Relaxed structures: Fd-3m Pd13Te3(111) on P63/mmc Ru(0001)

1 cell of Pd13Te3(111) on 12 of Ru(0001), with [1-10] along [1-100]; the film is strained by +3.8% and +3.8% in the plane and −2.3% along its normal. The learned potential PET-MAD placed the film on the substrate, for up to three pairs of terminations. DFT then relaxed up to 6 Å on each side of the interface, with the rest of the substrate held and the rest of the film rigid, and the same atoms of each slab alone.

The interface (52 Pd, 72 Ru and 12 Te atoms), relaxed in r2SCAN+rVV10:
136
Lattice="0 9.3502 0 -8.0975 -4.6751 0 0 0 38.4" pbc="T T F"
Ru -8.097 -3.118 6.552
Ru -6.747 -0.78 6.552
Ru -4.048 -0.78 6.552
Ru -8.097 1.557 6.552
Ru -5.397 1.557 6.552
Ru -2.698 1.557 6.552
Ru -6.747 3.895 6.552
Ru -4.048 3.895 6.552
Ru -1.349 3.895 6.552
Ru -5.397 6.232 6.552
Ru -2.698 6.232 6.552
Ru -1.349 8.57 6.552
Ru -6.748 -3.896 8.604
Ru -5.398 -1.558 8.604
Ru -2.699 -1.558 8.604
Ru -6.748 0.78 8.604
Ru -4.049 0.78 8.604
Ru -1.349 0.779 8.604
Ru -5.398 3.117 8.604
Ru -2.699 3.117 8.604
Ru 0 3.117 8.604
Ru -4.049 5.455 8.604
Ru -1.349 5.455 8.604
Ru 0 7.792 8.604
Ru -5.399 -3.118 10.755
Ru -6.749 -0.78 10.755
Ru -4.049 -0.78 10.755
Ru -1.35 -0.78 10.755
Ru -5.399 1.557 10.755
Ru -2.7 1.557 10.755
Ru -0.001 1.557 10.755
Ru -6.749 3.895 10.755
Ru -4.049 3.895 10.755
Ru -1.35 3.895 10.755
Ru -2.7 6.232 10.755
Ru -0.001 6.232 10.755
Ru -5.397 -1.56 12.905
Ru -6.746 0.776 12.907
Ru -4.047 0.776 12.907
Ru -1.348 0.779 12.904
Ru -8.094 3.112 12.906
Ru -5.395 3.115 12.909
Ru -2.698 3.114 12.909
Ru -0.001 3.115 12.908
Ru -4.048 5.45 12.902
Ru -6.746 5.451 12.906
Ru -1.345 5.45 12.907
Ru -2.696 7.79 12.902
Ru -8.088 -3.118 15.033
Ru -6.749 -0.785 15.03
Ru -4.046 -0.788 15.032
Ru -8.09 1.551 15.032
Ru -5.396 1.558 15.034
Ru -2.696 1.557 15.031
Ru -6.739 3.891 15.031
Ru -4.045 3.893 15.04
Ru -1.343 3.892 15.031
Ru -5.394 6.225 15.027
Ru -2.699 6.226 15.024
Ru -1.343 8.564 15.026
Ru -8.087 -1.57 17.094
Ru -5.431 -1.586 17.078
Ru -6.721 0.764 17.104
Ru -4.051 0.789 17.072
Ru -1.33 0.784 17.083
Ru -8.08 3.108 17.075
Ru -5.383 3.111 17.102
Ru -2.691 3.123 17.091
Ru -6.738 5.448 17.093
Ru -4.043 5.455 17.106
Ru -1.357 5.454 17.086
Ru -2.685 7.767 17.062
Pd -4.083 -0.817 19.221
Pd -2.691 1.59 19.339
Pd -1.333 3.916 19.346
Pd -1.316 8.569 19.277
Pd -8.081 -3.126 19.366
Pd -6.747 -0.838 19.438
Pd -5.379 1.553 19.412
Pd -6.744 3.875 19.409
Pd -4.025 3.899 19.387
Pd -5.408 6.212 19.398
Pd -2.701 6.231 19.402
Te -8.04 1.489 19.573
Te -2.786 -0.154 21.319
Pd -1.196 2.53 21.592
Pd -5.371 0.004 21.672
Te -5.364 4.59 21.682
Pd -1.306 7.044 21.683
Pd -7.906 -4.468 21.985
Pd -7.943 0.178 22.025
Pd -3.917 2.497 21.973
Pd -4.1 6.878 21.951
Pd -2.464 4.846 23.042
Pd -6.667 -2.059 23.06
Pd -6.559 2.615 23.173
Pd -2.202 0.775 23.569
Te -4.962 0.702 24.133
Te -0.914 3.041 24.133
Pd -4.962 5.375 24.133
Te -0.913 7.717 24.135
Pd -7.817 -3.971 24.927
Pd -3.535 -1.501 24.928
Pd -3.535 2.901 24.928
Pd -7.661 0.702 25.004
Pd -6.17 -1.86 26.033
Pd -6.191 3.276 26.033
Pd -2.529 5.364 26.032
Pd -2.262 0.701 26.134
Pd -5.127 0.704 26.735
Pd -0.829 3.182 26.735
Pd -0.834 7.569 26.735
Te -4.962 5.377 26.809
Pd -7.637 -3.969 27.741
Pd -3.618 -1.655 27.741
Te -7.657 0.698 27.728
Pd -3.619 3.057 27.744
Te -2.259 0.705 28.619
Pd -6.375 -1.508 28.737
Pd -6.385 2.914 28.735
Pd -2.111 5.372 28.734
Pd -4.691 0.707 29.322
Pd -1.03 2.806 29.327
Pd -1.047 7.944 29.321
Pd -4.952 5.374 29.416
Pd -7.656 0.703 30.452
Pd -7.583 -3.976 30.602
Pd -3.646 -1.69 30.599
Pd -3.635 3.103 30.604
Pd -2.253 0.704 31.188
Te -6.291 -1.665 31.309
Te -6.281 3.065 31.305
Te -2.286 5.388 31.306
Pd -5.089 0.701 31.869
Pd -0.843 3.167 31.87
Pd -0.832 7.61 31.865

The strained slab of Fd-3m Pd13Te3(111) alone (52 Pd and 12 Te atoms), relaxed in r2SCAN+rVV10:
64
Lattice="0 9.3502 0 -8.0975 -4.6751 0 0 0 26.88" pbc="T T F"
Pd -2.607 1.238 6.718
Pd -1.014 7.914 7.345
Pd -5.279 1.072 7.395
Pd -1.105 3.463 7.371
Pd -5.23 5.904 7.6
Te -7.856 0.969 7.82
Pd -3.825 3.395 7.896
Pd -7.98 -3.63 7.973
Pd -3.723 -1.174 7.979
Pd -6.51 -1.28 8.686
Pd -6.542 3.286 8.716
Pd -2.368 5.679 8.718
Te -2.243 0.712 9.078
Pd -0.895 2.974 9.943
Te -4.84 5.095 9.891
Pd -4.893 0.638 9.957
Pd -1.024 7.88 9.988
Pd -7.703 0.77 10.376
Pd -7.305 -3.947 10.595
Pd -3.841 -1.972 10.587
Pd -3.599 3.014 10.598
Pd -6.425 -1.466 11.62
Pd -6.342 2.877 11.624
Pd -2.114 5.317 11.636
Pd -2.262 0.659 11.737
Te -4.963 0.676 12.493
Te -0.914 3.015 12.492
Pd -4.962 5.35 12.492
Te -0.914 7.692 12.494
Pd -7.818 -3.997 13.286
Pd -3.535 -1.527 13.287
Pd -3.536 2.875 13.287
Pd -7.662 0.677 13.363
Pd -6.17 -1.886 14.392
Pd -6.192 3.251 14.392
Pd -2.529 5.338 14.392
Pd -2.263 0.676 14.494
Pd -5.128 0.678 15.094
Pd -0.83 3.156 15.094
Pd -0.834 7.544 15.095
Te -4.963 5.351 15.168
Pd -7.637 -3.994 16.101
Pd -3.619 -1.681 16.101
Te -7.658 0.672 16.087
Pd -3.62 3.031 16.103
Te -2.26 0.68 16.978
Pd -6.376 -1.533 17.096
Pd -6.386 2.888 17.095
Pd -2.112 5.346 17.093
Pd -4.692 0.682 17.681
Pd -1.031 2.781 17.686
Pd -1.048 7.919 17.681
Pd -4.953 5.348 17.775
Pd -7.657 0.678 18.811
Pd -7.584 -4.002 18.961
Pd -3.647 -1.716 18.959
Pd -3.635 3.078 18.963
Pd -2.254 0.678 19.548
Te -6.291 -1.69 19.668
Te -6.282 3.039 19.665
Te -2.287 5.362 19.665
Pd -5.09 0.675 20.228
Pd -0.844 3.142 20.23
Pd -0.833 7.584 20.225

The interface (52 Pd, 72 Ru and 12 Te atoms), relaxed in r2SCAN+rVV10:
136
Lattice="0 9.3502 0 -8.0975 -4.6751 0 0 0 38.4" pbc="T T F"
Ru -8.097 -3.118 6.579
Ru -6.747 -0.78 6.579
Ru -4.048 -0.78 6.579
Ru -8.097 1.557 6.579
Ru -5.397 1.557 6.579
Ru -2.698 1.557 6.579
Ru -6.747 3.895 6.579
Ru -4.048 3.895 6.579
Ru -1.349 3.895 6.579
Ru -5.397 6.232 6.579
Ru -2.698 6.232 6.579
Ru -1.349 8.57 6.579
Ru -6.748 -3.896 8.631
Ru -5.398 -1.558 8.631
Ru -2.699 -1.558 8.631
Ru -6.748 0.78 8.631
Ru -4.049 0.78 8.631
Ru -1.349 0.779 8.631
Ru -5.398 3.117 8.631
Ru -2.699 3.117 8.631
Ru 0 3.117 8.631
Ru -4.049 5.455 8.631
Ru -1.349 5.455 8.631
Ru 0 7.792 8.631
Ru -5.399 -3.118 10.783
Ru -6.749 -0.78 10.783
Ru -4.049 -0.78 10.783
Ru -1.35 -0.78 10.783
Ru -5.399 1.557 10.783
Ru -2.7 1.557 10.783
Ru -0.001 1.557 10.783
Ru -6.749 3.895 10.783
Ru -4.049 3.895 10.783
Ru -1.35 3.895 10.783
Ru -2.7 6.232 10.783
Ru -0.001 6.232 10.783
Ru -5.396 -1.562 12.932
Ru -6.747 0.777 12.932
Ru -4.047 0.777 12.931
Ru -1.349 0.775 12.934
Ru -5.395 3.117 12.934
Ru -2.701 3.113 12.934
Ru -0.001 3.113 12.931
Ru -4.047 5.45 12.934
Ru -1.35 5.45 12.931
Ru -6.746 5.45 12.933
Ru -2.697 7.79 12.934
Ru 0.001 7.792 12.932
Ru -6.744 -0.787 15.047
Ru -8.09 -3.123 15.059
Ru -4.043 -0.78 15.062
Ru -5.391 1.551 15.06
Ru -2.696 1.553 15.061
Ru -6.741 3.892 15.06
Ru -4.046 3.894 15.061
Ru -1.346 3.891 15.058
Ru -5.401 6.226 15.066
Ru -2.691 6.225 15.056
Ru -0.004 6.23 15.056
Ru -1.349 8.568 15.061
Ru -8.071 -1.577 17.1
Ru -5.399 -1.554 17.106
Ru -6.767 0.761 17.084
Ru -4.031 0.772 17.111
Ru -1.335 0.786 17.127
Ru -8.085 3.114 17.115
Ru -5.396 3.107 17.119
Ru -2.694 3.096 17.128
Ru -6.756 5.445 17.118
Ru -4.035 5.461 17.12
Ru -1.336 5.458 17.108
Ru -2.696 7.768 17.119
Pd -5.408 -3.111 19.346
Pd -5.456 1.433 19.32
Pd -1.291 3.884 19.31
Pd -8.054 -3.061 19.434
Pd -4 -0.782 19.358
Pd -8.08 1.537 19.351
Pd -2.696 1.561 19.445
Pd -6.687 3.846 19.441
Pd -1.334 8.56 19.351
Pd -2.661 6.217 19.487
Te -3.993 3.906 19.627
Te -6.492 -0.804 20.356
Pd -4.302 -2.198 21.62
Te -0.195 -0.089 21.59
Pd -4.319 2.153 21.613
Pd -0.489 4.844 21.619
Pd -2.729 0.003 22.025
Pd -7.068 2.412 22.03
Pd -3.169 4.716 22.013
Pd -7.263 -2.501 22.205
Pd -5.785 0.01 22.952
Pd -1.875 2.504 23.228
Pd -5.699 4.664 23.25
Pd -1.826 6.916 23.195
Te -4.546 -2.316 24.097
Pd -0.497 0.017 24.095
Te -4.546 2.358 24.095
Te -0.498 4.694 24.096
Pd -7.167 -2.184 24.89
Pd -3.352 0.021 24.889
Pd -7.168 2.217 24.89
Pd -3.196 4.694 24.966
Pd -1.705 2.132 25.995
Pd -6.162 4.681 25.994
Pd -1.726 7.268 25.995
Pd -5.895 0.018 26.097
Pd -4.466 -2.464 26.698
Pd -4.462 2.499 26.697
Pd -0.662 4.696 26.697
Te -0.497 0.018 26.771
Pd -7.244 -2.324 27.707
Pd -3.187 0.021 27.708
Pd -7.245 2.362 27.708
Te -3.194 4.691 27.701
Te -5.878 0.014 28.587
Pd -1.905 2.48 28.76
Pd -5.757 4.688 28.761
Pd -1.909 6.911 28.761
Pd -0.494 0.018 29.24
Pd -4.675 -2.097 29.29
Pd -4.667 2.123 29.292
Pd -0.213 4.698 29.285
Pd -3.192 4.695 30.392
Pd -7.284 -2.39 30.596
Pd -3.107 0.012 30.6
Pd -7.275 2.431 30.596
Pd -5.888 0.018 31.151
Te -1.829 2.33 31.371
Te -5.91 4.7 31.373
Te -1.821 7.046 31.373
Pd -4.469 -2.423 31.839
Pd -0.489 0.016 31.845
Pd -4.476 2.475 31.84
Pd -0.616 4.686 31.834

The strained slab of Fd-3m Pd13Te3(111) alone (52 Pd and 12 Te atoms), relaxed in r2SCAN+rVV10:
64
Lattice="0 9.3502 0 -8.0975 -4.6751 0 0 0 25.92" pbc="T T F"
Pd -4.512 -2.518 6.541
Pd -4.533 2.462 6.524
Pd -0.776 4.664 6.543
Pd -0.55 0.004 6.597
Te -3.29 4.635 7.019
Pd -7.226 -2.193 7.132
Pd -3.424 -0.022 7.126
Pd -7.241 2.173 7.128
Te -5.957 -0.008 7.764
Pd -1.903 2.314 7.932
Pd -5.974 4.666 7.927
Pd -1.892 7.039 7.951
Te -0.566 -0.011 9.03
Pd -4.67 -2.238 9.116
Pd -4.667 2.228 9.11
Pd -0.429 4.671 9.114
Pd -3.247 4.68 9.541
Pd -7.438 -2.574 9.764
Pd -3.006 0.003 9.758
Pd -7.423 2.561 9.759
Pd -5.95 0.001 10.562
Pd -1.997 2.49 10.803
Pd -5.77 4.673 10.801
Pd -1.984 6.87 10.796
Te -4.601 -2.335 11.63
Pd -0.552 -0.002 11.628
Te -4.602 2.338 11.628
Te -0.553 4.675 11.629
Pd -7.223 -2.203 12.423
Pd -3.408 0.002 12.422
Pd -7.223 2.198 12.423
Pd -3.252 4.675 12.499
Pd -1.76 2.113 13.528
Pd -6.217 4.662 13.528
Pd -1.782 7.249 13.528
Pd -5.95 -0.001 13.63
Pd -4.522 -2.483 14.231
Pd -4.518 2.48 14.23
Pd -0.718 4.677 14.23
Te -0.553 -0.001 14.304
Pd -7.299 -2.343 15.24
Pd -3.242 0.002 15.241
Pd -7.3 2.343 15.241
Te -3.249 4.672 15.234
Te -5.934 -0.005 16.12
Pd -1.96 2.461 16.293
Pd -5.813 4.669 16.294
Pd -1.965 6.892 16.295
Pd -4.73 -2.116 16.823
Pd -0.549 -0.001 16.774
Pd -4.723 2.104 16.825
Pd -0.268 4.678 16.819
Pd -3.248 4.676 17.925
Pd -7.339 -2.409 18.129
Pd -3.163 -0.007 18.133
Pd -7.331 2.412 18.129
Pd -5.943 -0.001 18.685
Te -1.884 2.311 18.904
Te -5.966 4.681 18.907
Te -1.876 7.027 18.906
Pd -4.524 -2.442 19.372
Pd -0.544 -0.003 19.378
Pd -4.532 2.455 19.373
Pd -0.672 4.667 19.367

The interface (52 Pd, 72 Ru and 12 Te atoms), relaxed in r2SCAN+rVV10:
136
Lattice="0 9.3502 0 -8.0975 -4.6751 0 0 0 40.32" pbc="T T F"
Ru -8.097 -3.118 7.454
Ru -6.747 -0.78 7.454
Ru -4.048 -0.78 7.454
Ru -8.097 1.557 7.454
Ru -5.397 1.557 7.454
Ru -2.698 1.557 7.454
Ru -6.747 3.895 7.454
Ru -4.048 3.895 7.454
Ru -1.349 3.895 7.454
Ru -5.397 6.232 7.454
Ru -2.698 6.232 7.454
Ru -1.349 8.57 7.454
Ru -6.748 -3.896 9.506
Ru -5.398 -1.558 9.506
Ru -2.699 -1.558 9.506
Ru -6.748 0.78 9.506
Ru -4.049 0.78 9.506
Ru -1.349 0.779 9.506
Ru -5.398 3.117 9.506
Ru -2.699 3.117 9.506
Ru 0 3.117 9.506
Ru -4.049 5.455 9.506
Ru -1.349 5.455 9.506
Ru 0 7.792 9.506
Ru -5.399 -3.118 11.657
Ru -6.749 -0.78 11.657
Ru -4.049 -0.78 11.657
Ru -1.35 -0.78 11.657
Ru -5.399 1.557 11.657
Ru -2.7 1.557 11.657
Ru -0.001 1.557 11.657
Ru -6.749 3.895 11.657
Ru -4.049 3.895 11.657
Ru -1.35 3.895 11.657
Ru -2.7 6.232 11.657
Ru -0.001 6.232 11.657
Ru -8.093 -1.563 13.804
Ru -5.394 -1.558 13.806
Ru -6.75 0.779 13.805
Ru -4.044 0.776 13.803
Ru -1.347 0.776 13.806
Ru -5.396 3.113 13.806
Ru -2.698 3.116 13.803
Ru -6.745 5.454 13.806
Ru -4.048 5.454 13.805
Ru -1.345 5.451 13.806
Ru -2.695 7.791 13.804
Ru -0.001 7.79 13.805
Ru -5.396 -3.116 15.932
Ru -6.743 -0.784 15.925
Ru -4.04 -0.785 15.937
Ru -5.394 1.55 15.925
Ru -2.692 1.549 15.929
Ru -8.091 1.563 15.938
Ru 0 1.551 15.936
Ru -6.748 3.889 15.929
Ru -4.044 3.893 15.924
Ru -1.34 3.893 15.926
Ru -2.693 6.237 15.931
Ru -1.345 8.569 15.947
Ru -5.372 -1.566 17.985
Ru -2.689 -1.545 18.002
Ru -6.74 0.788 17.977
Ru -4.039 0.767 17.977
Ru -1.323 0.757 18.001
Ru -5.383 3.111 17.958
Ru -2.693 3.122 17.963
Ru -0.006 3.099 17.966
Ru -4.04 5.44 17.958
Ru -6.748 5.453 17.986
Ru -1.333 5.454 17.977
Ru -0.011 7.787 18.002
Pd -2.723 1.572 20.148
Pd -6.793 -0.788 20.169
Pd -6.679 3.881 20.167
Pd -2.725 6.191 20.156
Pd -1.33 8.556 20.32
Te -5.429 1.537 20.432
Te -5.424 -3.102 20.458
Te -1.375 3.882 20.458
Pd -4.115 -0.774 21.222
Pd -0.015 1.581 21.281
Pd -0.033 6.17 21.332
Pd -4.07 3.907 21.561
Pd -6.821 -0.788 22.72
Pd -2.682 1.424 22.685
Pd -7.181 3.91 22.68
Pd -2.668 6.485 22.689
Pd -5.454 1.736 23.125
Pd -1.573 3.946 23.142
Pd -5.431 6.089 23.15
Te -1.519 -0.717 23.312
Pd -4.2 -0.736 24.139
Pd -0.083 1.627 24.181
Te -4.147 3.917 24.218
Pd -0.075 6.221 24.196
Te -6.849 -0.73 25.168
Pd -2.881 1.751 25.239
Pd -6.689 3.941 25.239
Pd -2.885 6.142 25.239
Pd -1.452 -0.732 25.842
Pd -5.646 -2.845 25.943
Pd -5.621 1.371 25.943
Pd -1.185 3.957 25.942
Pd -3.996 -0.729 27.047
Pd -0.183 1.473 27.048
Pd -4.153 3.945 26.971
Pd -0.18 6.417 27.048
Pd -6.85 -0.731 27.841
Te -2.802 1.611 27.843
Te -6.851 3.946 27.841
Te -2.803 6.284 27.841
Pd -5.409 1.767 28.652
Pd -1.636 3.947 28.652
Pd -5.407 6.121 28.654
Pd -1.448 -0.726 28.895
Pd -8.065 -2.838 29.696
Pd -4.411 -0.732 29.695
Pd -8.065 1.376 29.695
Pd -4.149 3.942 29.926
Pd -2.73 1.492 30.36
Pd -6.979 3.944 30.361
Pd -2.733 6.394 30.358
Te -6.846 -0.732 30.473
Pd -5.502 -3.047 31.535
Pd -5.502 1.582 31.532
Pd -1.411 3.944 31.533
Te -1.443 -0.736 31.743
Pd -3.998 -0.734 32.331
Pd -0.159 1.474 32.332
Pd -0.155 6.405 32.332
Te -4.129 3.94 32.45
Pd -6.83 -0.734 32.914
Pd -2.872 1.75 32.925
Pd -6.653 3.944 32.922
Pd -2.87 6.129 32.923

The strained slab of Fd-3m Pd13Te3(111) alone (52 Pd and 12 Te atoms), relaxed in r2SCAN+rVV10:
64
Lattice="0 9.3502 0 -8.0975 -4.6751 0 0 0 25.92" pbc="T T F"
Pd -2.856 6.193 6.545
Pd -6.874 -0.747 6.561
Pd -2.888 1.683 6.57
Pd -6.761 3.932 6.572
Te -5.514 -3.043 7.002
Te -5.539 1.576 6.981
Te -1.443 3.943 7.003
Pd -1.467 -0.731 7.223
Pd -4.251 -0.716 7.806
Pd -0.078 1.664 7.793
Pd -0.069 6.212 7.804
Pd -4.161 3.951 7.969
Pd -2.671 1.373 9.127
Pd -7.147 3.94 9.127
Pd -2.702 6.498 9.107
Pd -6.879 -0.754 9.163
Pd -5.459 1.7 9.581
Pd -1.595 3.942 9.611
Pd -5.466 6.162 9.611
Te -1.486 -0.757 9.788
Pd -4.212 -0.729 10.669
Pd -0.105 1.633 10.66
Te -4.171 3.937 10.662
Pd -0.092 6.245 10.67
Te -6.863 -0.727 11.617
Pd -2.894 1.754 11.689
Pd -6.702 3.944 11.688
Pd -2.898 6.145 11.689
Pd -1.465 -0.729 12.291
Pd -5.659 -2.842 12.393
Pd -5.634 1.374 12.392
Pd -1.199 3.96 12.392
Pd -4.167 3.948 13.42
Pd -4.01 -0.726 13.496
Pd -0.197 1.476 13.497
Pd -0.194 6.42 13.497
Pd -6.864 -0.728 14.29
Te -2.815 1.614 14.292
Te -6.865 3.949 14.291
Te -2.816 6.287 14.29
Pd -5.422 1.77 15.101
Pd -1.65 3.95 15.101
Pd -5.421 6.124 15.103
Pd -1.461 -0.723 15.345
Pd -8.079 -2.835 16.145
Pd -4.424 -0.729 16.145
Pd -8.078 1.379 16.144
Pd -4.162 3.945 16.375
Pd -2.744 1.495 16.809
Pd -6.993 3.947 16.81
Pd -2.746 6.397 16.808
Te -6.859 -0.729 16.922
Pd -5.515 -3.044 17.984
Pd -5.516 1.585 17.982
Pd -1.425 3.947 17.983
Te -1.457 -0.733 18.192
Pd -4.011 -0.731 18.78
Pd -0.172 1.477 18.781
Pd -0.169 6.408 18.782
Te -4.142 3.943 18.899
Pd -6.844 -0.73 19.363
Pd -2.885 1.753 19.374
Pd -6.667 3.947 19.372
Pd -2.883 6.132 19.373
